Relaxed crystal structures

TaPtSi (Pnma), relaxed in r2SCAN:
{"group": "Pnma", "cell": {"a": 6.436, "b": 3.803, "c": 7.392}, "sites": [["Ta", "4c", 0.0256, 0.25, 0.6619], ["Pt", "4c", 0.1526, 0.25, 0.0686], ["Si", "4c", 0.7705, 0.25, 0.126]]}

VPtSi (Pnma), no spin, relaxed in r2SCAN:
{"group": "Pnma", "cell": {"a": 6.234, "b": 3.736, "c": 7.212}, "sites": [["V", "4c", 0.0286, 0.25, 0.659], ["Pt", "4c", 0.1512, 0.25, 0.0654], ["Si", "4c", 0.7604, 0.25, 0.1267]]}

WIrSi (Pnma), relaxed in r2SCAN:
{"group": "Pnma", "cell": {"a": 6.264, "b": 3.815, "c": 7.09}, "sites": [["W", "4c", 0.0276, 0.25, 0.6586], ["Ir", "4c", 0.147, 0.25, 0.0638], ["Si", "4c", 0.7679, 0.25, 0.1269]]}

TaPtSi (P-62m), relaxed in r2SCAN:
{"group": "P-62m", "cell": {"a": 6.384, "c": 3.859}, "sites": [["Ta", "3g", 0.5927, 0, 0.5], ["Pt", "3f", 0.2652, 0, 0], ["Si", "2c", "1/3", "2/3", 0], ["Si", "1b", 0, 0, 0.5]]}
